Relaxed structures from a DFT study of Sb on Te's site at the perfect screw dislocation in CdTe (F-43m)

They can include metastable forms and reference structures, such as a clean host or a free molecule. Learned potentials proposed many of the starting structures, and made any amorphous part.

The defect in the dipole's cell (Cd288SbTe287, charge +1), relaxed in r2SCAN:
576
Lattice="24.4714 -22.6404 2.3182 23.7863 22.6404 -2.3204 0 0 18.5481" pbc="T T T"
Te 14.331 10.689 -0.952
Cd 33.039 11.855 -0.912
Te 19.638 7.011 -0.713
Te 27.676 7.128 -0.682
Te 30.355 10.925 -0.732
Cd 16.989 11.671 -0.713
Cd 22.303 7.99 -0.639
Te 22.314 10.827 -0.602
Cd 24.98 11.802 -0.604
Te 17.015 14.503 -0.568
Cd 27.64 15.606 -0.506
Te 24.974 14.635 -0.428
Cd 19.659 15.515 -0.418
Te 27.588 18.435 -0.222
Te 19.656 18.338 -0.069
Cd 22.296 19.343 -0.091
Te 2.293 -0.458 0.234
Cd 4.95 0.516 0.286
Cd 45.207 0.46 0.343
Cd 14.446 -3.312 0.475
Te 42.544 -0.519 0.469
Te 10.298 -0.445 0.511
Te 4.907 3.342 0.553
Cd 37.203 0.43 0.806
Cd 39.778 4.217 0.779
Cd 7.572 4.286 0.756
Te 7.573 7.12 0.818
Te 36.346 -4.568 0.893
Te 37.095 3.259 0.987
Te 39.744 7.05 0.968
Cd 10.262 8 1.105
Cd 34.389 8.045 1.212
Cd 36.132 -7.441 1.267
Te 12.95 3.229 1.308
Cd 12.964 11.666 1.317
Cd 11.918 -6.96 1.409
Te 34.446 -0.335 1.449
Cd 12.918 0.396 1.404
Cd 31.68 4.326 1.432
Te 15.641 6.959 1.442
Te 34.375 10.881 1.38
Te 31.698 7.151 1.456
Te 9.248 -7.948 1.613
Cd 15.642 4.124 1.569
Cd 18.307 7.928 1.61
Cd 26.318 8.049 1.641
Te 18.32 10.763 1.622
Cd 28.996 11.85 1.601
Te 11.928 -4.127 1.727
Te 20.986 3.259 1.733
Te 29.023 3.362 1.68
Te 23.653 7.074 1.684
Te 26.328 10.882 1.708
Cd 20.981 11.745 1.729
Cd 34.166 -3.067 1.77
Te 18.341 -0.567 1.847
Cd 23.645 4.241 1.764
Te 28.992 14.681 1.795
Cd 29.018 0.541 1.872
Te 20.976 14.577 1.902
Cd 23.634 15.561 1.912
Cd 6.463 -3.229 1.981
Te 26.378 -0.455 1.995
Cd 20.993 0.428 1.952
Cd 38.851 -3.398 2.142
Cd 26.256 19.374 2.133
Te 23.603 18.387 2.214
Te 23.835 -4.265 2.449
Te 31.78 -4.257 2.44
Cd 26.471 -3.264 2.429
Cd 18.504 -3.349 2.504
Te 46.555 -0.488 2.634
Te 6.291 -0.439 2.587
Cd 0.956 0.49 2.577
Cd 24.03 -18.396 2.838
Cd 23.944 -7.088 2.779
Te 15.857 -4.302 2.8
Cd 41.132 0.375 2.831
Cd 8.935 0.536 2.835
Te 21.36 -19.354 2.902
Te 21.284 -8.057 2.853
Te 29.345 -7.979 2.86
Te 24.009 -15.563 2.966
Cd 26.68 -14.607 2.98
Te 26.676 -11.768 2.954
Cd 21.302 -10.89 2.983
Cd 29.349 -10.824 3.045
Cd 32.045 -7.109 2.994
Te 38.47 -0.669 3.05
Cd 18.64 -14.665 3.088
Te 18.629 -11.831 3.148
Cd 15.92 -7.119 3.106
Te 41.103 3.22 3.065
Te 8.926 3.358 3.087
Te 34.732 -11.797 3.283
Cd 35.751 4.238 3.338
Cd 38.406 8.019 3.31
Cd 13.261 -10.806 3.502
Te 11.602 7.046 3.454
Te 35.728 7.072 3.506
Te 37.464 -8.145 3.648
Cd 11.602 4.204 3.59
Te 13.253 -7.97 3.683
Te 33.053 3.379 3.717
Cd 14.291 7.929 3.729
Te 14.3 10.765 3.665
Cd 33.039 11.854 3.721
Te 14.303 -0.661 3.847
Cd 33.012 0.563 3.818
Cd 30.343 8.091 3.785
Te 16.969 3.189 3.917
Te 19.643 7.008 3.944
Te 27.678 7.122 3.948
Te 30.356 10.92 3.898
Cd 16.97 11.705 3.926
Cd 40.128 -7.167 4.032
Cd 7.885 -7.019 3.959
Cd 19.632 4.17 4.043
Cd 27.662 4.292 3.998
Cd 22.306 7.988 4.007
Cd 24.98 11.8 4.041
Cd 16.948 0.345 4.129
Te 25.005 3.314 4.086
Te 22.316 10.823 4.051
Te 16.96 14.536 4.061
Cd 27.636 15.606 4.136
Cd 10.46 -3.175 4.174
Te 30.387 -0.431 4.189
Te 24.971 14.632 4.223
Cd 19.617 15.513 4.22
Te 7.818 -4.182 4.266
Te 22.365 -0.505 4.292
Cd 25.013 0.488 4.294
Te 27.589 18.433 4.434
Te 40.109 -4.367 4.473
Te 19.589 18.34 4.542
Cd 22.239 19.333 4.54
Cd 42.739 -3.354 4.552
Cd 22.488 -3.313 4.745
Te 19.848 -4.306 4.835
Te 27.841 -4.236 4.75
Cd 30.465 -3.214 4.756
Te 2.3 -0.455 4.875
Cd 4.955 0.523 4.925
Cd 45.175 0.438 4.974
Te 25.375 -19.323 5.146
Te 25.306 -8.018 5.106
Cd 14.446 -3.31 5.113
Te 42.514 -0.553 5.105
Te 10.301 -0.437 5.149
Cd 19.99 -18.449 5.238
Cd 28.041 -18.359 5.195
Cd 19.935 -7.126 5.168
Cd 27.972 -7.062 5.157
Te 4.913 3.349 5.192
Te 28.032 -15.524 5.301
Cd 22.652 -14.653 5.29
Te 22.651 -11.816 5.299
Cd 25.319 -10.856 5.266
Te 36.296 -4.285 5.279
Te 19.979 -15.612 5.392
Cd 30.705 -14.575 5.442
Te 30.713 -11.733 5.377
Te 17.271 -8.064 5.416
Te 33.432 -7.962 5.362
Cd 39.774 4.204 5.408
Cd 7.577 4.298 5.394
Cd 17.281 -10.896 5.477
Cd 37.14 0.402 5.462
Te 7.577 7.133 5.455
Cd 33.401 -10.814 5.573
Te 37.094 3.244 5.615
Te 39.742 7.04 5.602
Cd 10.262 8.024 5.742
Te 14.599 -11.787 5.793
Cd 34.386 8.048 5.847
Cd 36.108 -7.029 5.896
Te 12.952 3.244 5.944
Cd 12.944 11.77 5.932
Cd 11.918 -6.96 6.044
Cd 12.921 0.409 6.041
Cd 31.681 4.325 6.044
Te 34.374 10.884 6.016
Te 34.399 -0.295 6.142
Te 15.622 7.011 6.078
Te 31.696 7.151 6.082
Te 9.249 -7.949 6.247
Cd 15.634 4.17 6.206
Cd 18.298 7.951 6.249
Cd 29.004 11.845 6.234
Te 29.025 3.356 6.307
Te 23.664 7.067 6.322
Cd 26.327 8.043 6.275
Te 18.298 10.788 6.262
Te 26.338 10.875 6.343
Te 11.928 -4.127 6.362
Te 20.994 3.253 6.373
Cd 23.653 4.235 6.402
Cd 20.965 11.755 6.369
Te 29 14.676 6.428
Cd 34.214 -3.056 6.507
Te 18.347 -0.574 6.484
Cd 29.014 0.534 6.493
Te 20.944 14.587 6.543
Cd 23.608 15.562 6.55
Cd 6.463 -3.226 6.626
Te 26.373 -0.46 6.623
Cd 20.997 0.423 6.587
Cd 38.531 -3.442 6.822
Cd 26.216 19.367 6.772
Te 23.555 18.388 6.851
Cd 26.475 -3.272 7.033
Te 23.837 -4.269 7.074
Te 31.792 -4.226 7.121
Cd 18.504 -3.356 7.14
Te 6.294 -0.436 7.226
Cd 0.943 0.484 7.21
Te 46.539 -0.494 7.265
Cd 23.948 -7.092 7.412
Te 15.856 -4.303 7.437
Te 21.348 -19.372 7.538
Cd 24.017 -18.405 7.473
Te 21.287 -8.059 7.488
Te 29.34 -7.978 7.499
Cd 41.113 0.374 7.46
Cd 8.938 0.545 7.472
Te 24.006 -15.57 7.602
Cd 26.677 -14.61 7.616
Te 26.677 -11.77 7.59
Cd 21.301 -10.892 7.619
Cd 32.028 -7.078 7.628
Cd 18.636 -14.67 7.723
Cd 29.35 -10.823 7.68
Cd 15.919 -7.12 7.742
Te 38.452 -0.646 7.7
Te 41.098 3.221 7.7
Te 8.931 3.368 7.724
Te 18.629 -11.836 7.784
Te 34.732 -11.773 7.925
Cd 38.407 8.021 7.942
Cd 35.753 4.243 7.96
Cd 13.26 -10.805 8.138
Te 11.605 7.066 8.089
Te 35.73 7.079 8.138
Te 37.4 -8.036 8.245
Cd 11.606 4.221 8.226
Te 13.252 -7.969 8.319
Te 14.255 10.857 8.306
Te 33.038 3.442 8.361
Cd 14.275 8.011 8.362
Cd 30.348 8.089 8.417
Cd 33.041 11.854 8.359
Te 14.306 -0.66 8.481
Cd 32.966 0.638 8.461
Te 16.975 3.189 8.534
Te 30.359 10.919 8.535
Cd 7.89 -7.021 8.594
Cd 27.669 4.291 8.629
Te 19.648 7.011 8.569
Te 27.683 7.12 8.585
Cd 22.312 7.987 8.638
Cd 16.944 11.742 8.563
Cd 40.071 -7.13 8.674
Te 25.012 3.31 8.723
Cd 19.635 4.174 8.677
Te 22.322 10.822 8.676
Cd 24.987 11.796 8.671
Te 16.907 14.578 8.708
Cd 10.466 -3.174 8.809
Te 30.362 -0.408 8.831
Cd 16.951 0.345 8.759
Te 24.976 14.628 8.842
Cd 27.641 15.601 8.765
Te 7.826 -4.184 8.902
Te 22.366 -0.509 8.928
Cd 25.014 0.483 8.926
Cd 19.579 15.529 8.859
Te 40.042 -4.316 9.065
Te 27.588 18.429 9.053
Cd 42.692 -3.342 9.17
Te 19.512 18.355 9.188
Cd 22.179 19.325 9.18
Te 27.799 -4.239 9.382
Cd 22.492 -3.317 9.373
Cd 30.402 -3.195 9.38
Te 19.85 -4.308 9.47
Te 2.291 -0.459 9.509
Cd 45.17 0.441 9.606
Cd 4.948 0.519 9.56
Te 25.303 -8.021 9.744
Te 42.506 -0.54 9.735
Te 25.37 -19.328 9.78
Cd 28.036 -18.361 9.831
Cd 19.936 -7.128 9.802
Cd 27.969 -7.062 9.796
Cd 14.448 -3.309 9.75
Te 10.303 -0.437 9.783
Te 4.912 3.346 9.827
Cd 19.985 -18.452 9.873
Te 28.031 -15.526 9.937
Cd 22.651 -14.656 9.926
Te 22.651 -11.818 9.935
Cd 25.319 -10.858 9.903
Te 19.979 -15.614 10.027
Te 30.708 -11.732 10.017
Te 33.418 -7.952 10
Cd 39.771 4.214 10.038
Cd 7.576 4.3 10.03
Cd 30.703 -14.574 10.08
Cd 17.282 -10.896 10.112
Te 17.271 -8.065 10.051
Te 36.246 -4.246 10.077
Cd 37.137 0.435 10.068
Te 7.582 7.137 10.092
Cd 33.391 -10.802 10.213
Te 39.743 7.049 10.237
Te 37.086 3.271 10.252
Te 14.6 -11.784 10.428
Cd 10.268 8.033 10.382
Cd 34.392 8.051 10.483
Cd 36.086 -7.011 10.563
Te 12.953 3.242 10.574
Cd 12.915 11.869 10.6
Cd 11.92 -6.958 10.681
Cd 12.923 0.407 10.674
Cd 31.674 4.354 10.7
Te 15.637 6.994 10.664
Te 31.695 7.175 10.729
Te 34.377 10.887 10.654
Te 34.38 -0.232 10.759
Cd 15.639 4.155 10.822
Te 9.251 -7.949 10.885
Cd 18.302 7.957 10.872
Cd 26.33 8.041 10.912
Te 18.307 10.793 10.871
Cd 29.006 11.842 10.871
Te 11.931 -4.125 11
Te 20.997 3.254 11.007
Te 29.022 3.374 10.951
Cd 23.658 4.234 11.037
Te 23.666 7.067 10.958
Te 26.338 10.874 10.979
Cd 20.974 11.756 10.991
Cd 34.08 -2.971 11.077
Te 18.349 -0.571 11.119
Cd 28.993 0.555 11.132
Te 20.962 14.589 11.147
Te 28.999 14.674 11.063
Cd 21.001 0.423 11.225
Cd 23.627 15.559 11.171
Cd 6.463 -3.23 11.255
Te 26.361 -0.457 11.264
Cd 38.568 -3.365 11.424
Cd 26.232 19.368 11.393
Te 23.573 18.387 11.452
Te 23.821 -4.27 11.712
Te 31.724 -4.224 11.739
Cd 26.454 -3.269 11.673
Cd 18.509 -3.353 11.776
Cd 0.937 0.477 11.845
Te 46.532 -0.497 11.896
Te 6.29 -0.441 11.86
Cd 23.942 -7.093 12.046
Cd 24.017 -18.406 12.109
Te 21.282 -8.061 12.125
Te 29.333 -7.977 12.143
Te 15.861 -4.301 12.073
Cd 41.126 0.403 12.09
Cd 8.934 0.535 12.105
Te 21.347 -19.369 12.173
Te 24.006 -15.571 12.238
Te 26.676 -11.771 12.229
Cd 26.676 -14.611 12.252
Cd 21.3 -10.893 12.254
Cd 29.348 -10.823 12.321
Cd 32.02 -7.075 12.264
Te 38.457 -0.597 12.318
Te 41.103 3.244 12.334
Cd 18.638 -14.668 12.358
Te 18.628 -11.834 12.42
Cd 15.922 -7.119 12.378
Te 8.927 3.357 12.357
Te 34.733 -11.758 12.563
Cd 35.756 4.251 12.605
Cd 38.409 8.027 12.579
Te 11.606 7.045 12.719
Cd 13.262 -10.802 12.774
Te 35.731 7.086 12.779
Cd 11.603 4.203 12.86
Te 14.305 10.769 12.862
Te 13.254 -7.966 12.956
Te 37.323 -7.915 13.005
Te 33.04 3.455 13.008
Cd 14.297 7.932 12.96
Cd 33.042 11.854 12.998
Te 14.305 -0.662 13.115
Cd 32.94 0.654 13.078
Cd 30.346 8.095 13.069
Cd 7.889 -7.022 13.23
Te 16.971 3.19 13.164
Te 19.644 7.012 13.196
Te 27.681 7.125 13.228
Te 30.358 10.925 13.177
Cd 16.963 11.732 13.182
Cd 40.036 -7.113 13.346
Cd 19.633 4.173 13.307
Cd 27.667 4.295 13.277
Cd 22.308 7.988 13.271
Te 22.319 10.825 13.307
Cd 24.985 11.798 13.305
Te 16.974 14.568 13.303
Cd 10.463 -3.177 13.446
Cd 16.95 0.345 13.393
Te 25.01 3.313 13.365
Cd 27.642 15.601 13.4
Te 7.822 -4.185 13.536
Te 30.345 -0.383 13.471
Te 24.976 14.631 13.476
Cd 19.639 15.534 13.476
Te 22.367 -0.506 13.57
Cd 25.017 0.486 13.575
Te 27.586 18.43 13.686
Te 39.923 -4.283 13.753
Cd 42.608 -3.331 13.829
Te 19.58 18.364 13.764
Cd 22.239 19.34 13.784
Te 27.778 -4.234 14.02
Cd 22.491 -3.314 14.018
Cd 30.372 -3.164 13.999
Te 19.85 -4.305 14.109
Te 2.288 -0.462 14.143
Cd 45.179 0.439 14.24
Cd 4.945 0.511 14.195
Te 25.368 -19.333 14.415
Te 25.293 -8.02 14.38
Cd 19.936 -7.125 14.44
Cd 27.955 -7.056 14.432
Cd 14.449 -3.31 14.386
Te 42.507 -0.525 14.369
Te 10.3 -0.441 14.419
Cd 19.993 -18.442 14.509
Cd 28.033 -18.366 14.465
Cd 25.316 -10.857 14.538
Te 4.903 3.337 14.463
Te 28.03 -15.529 14.572
Cd 22.653 -14.653 14.562
Te 22.649 -11.816 14.572
Te 33.424 -7.949 14.647
Te 19.981 -15.607 14.664
Cd 30.702 -14.579 14.716
Te 30.71 -11.735 14.657
Cd 17.283 -10.892 14.748
Te 17.271 -8.062 14.689
Cd 37.177 0.432 14.719
Cd 39.778 4.222 14.678
Cd 7.569 4.276 14.666
Te 7.566 7.111 14.728
Cd 33.392 -10.805 14.853
Te 37.097 3.269 14.891
Te 39.745 7.056 14.874
Cd 10.253 7.982 15.016
Te 14.601 -11.78 15.065
Cd 34.392 8.051 15.125
Te 12.95 3.235 15.212
Cd 12.997 11.514 15.237
Cd 11.92 -6.96 15.319
Te 34.41 -0.264 15.332
Cd 12.921 0.401 15.311
Te 15.629 6.985 15.308
Te 34.376 10.887 15.294
Cd 31.676 4.347 15.354
Te 31.697 7.169 15.375
Te 9.251 -7.948 15.523
Cd 36.067 -7.093 15.465
Cd 15.638 4.147 15.459
Cd 18.298 7.943 15.504
Te 18.31 10.781 15.498
Cd 29.001 11.847 15.512
Te 11.931 -4.126 15.636
Te 20.99 3.257 15.642
Te 29.022 3.373 15.599
Te 23.659 7.071 15.594
Cd 26.323 8.046 15.551
Te 26.333 10.879 15.618
Cd 20.975 11.755 15.626
Cd 23.651 4.238 15.675
Te 28.995 14.679 15.703
Te 18.346 -0.57 15.755
Cd 29.007 0.554 15.804
Te 20.972 14.59 15.786
Cd 23.635 15.567 15.81
Cd 6.461 -3.233 15.891
Te 26.371 -0.453 15.912
Cd 20.997 0.425 15.863
Cd 26.237 19.371 16.03
Cd 34.129 -2.894 16.122
Te 23.577 18.395 16.089
Cd 38.837 -3.325 16.238
Te 31.696 -4.208 16.339
Cd 26.461 -3.265 16.324
Te 23.826 -4.265 16.356
Cd 18.508 -3.352 16.415
Te 46.54 -0.49 16.535
Te 6.287 -0.445 16.497
Cd 0.945 0.482 16.483
Sb 36.315 -4.478 16.591
Cd 24.019 -18.406 16.744
Cd 23.943 -7.088 16.687
Te 15.86 -4.302 16.711
Cd 8.932 0.527 16.744
Cd 41.193 0.452 16.738
Te 21.35 -19.369 16.808
Te 21.283 -8.056 16.763
Te 29.319 -7.978 16.776
Te 24.007 -15.571 16.874
Cd 26.677 -14.612 16.887
Te 26.672 -11.772 16.864
Cd 21.302 -10.888 16.892
Cd 31.995 -7.055 16.879
Cd 18.64 -14.661 16.995
Cd 29.343 -10.824 16.954
Cd 15.921 -7.119 17.016
Te 38.536 -0.549 16.969
Te 8.922 3.348 16.997
Te 41.124 3.28 16.977
Te 18.63 -11.828 17.057
Te 34.733 -11.816 17.193
Cd 35.762 4.242 17.243
Cd 38.409 8.022 17.219
Cd 13.262 -10.803 17.413
Te 11.602 7.027 17.363
Te 35.732 7.077 17.418
Cd 11.599 4.186 17.502
Te 37.572 -8.308 17.578
Te 13.254 -7.967 17.595
Te 33.055 3.412 17.643
Cd 14.305 7.86 17.646
Cd 33.007 0.607 17.712
Cd 30.342 8.095 17.709
Te 14.302 -0.663 17.754
Te 16.966 3.189 17.806
Cd 7.888 -7.022 17.868
Cd 19.628 4.173 17.946
Cd 27.66 4.299 17.918
Cd 40.16 -7.186 17.988
Cd 16.948 0.345 18.03
Te 25.004 3.316 18.003
Cd 10.463 -3.181 18.083
Te 30.391 -0.411 18.114
Te 7.82 -4.185 18.173
Te 22.364 -0.504 18.208
Cd 25.012 0.489 18.214
Te 40.282 -4.366 18.421
Cd 42.89 -3.298 18.486
Te 19.851 -4.303 18.749
Te 27.788 -4.236 18.673
Cd 22.494 -3.311 18.661
Cd 30.392 -3.207 18.651
Te 25.297 -8.017 19.02
Te 25.367 -19.33 19.053
Cd 20.016 -18.421 19.146
Cd 28.034 -18.369 19.103
Cd 19.936 -7.123 19.079
Cd 27.96 -7.059 19.077
Te 28.022 -15.534 19.211
Cd 22.663 -14.643 19.199
Te 22.652 -11.808 19.209
Cd 25.321 -10.854 19.177
Te 33.396 -8.006 19.246
Te 19.989 -15.59 19.301
Te 30.694 -11.755 19.288
Te 17.271 -8.062 19.327
Cd 30.695 -14.595 19.353
Cd 17.283 -10.894 19.387
Cd 33.381 -10.859 19.478
Te 14.601 -11.784 19.704
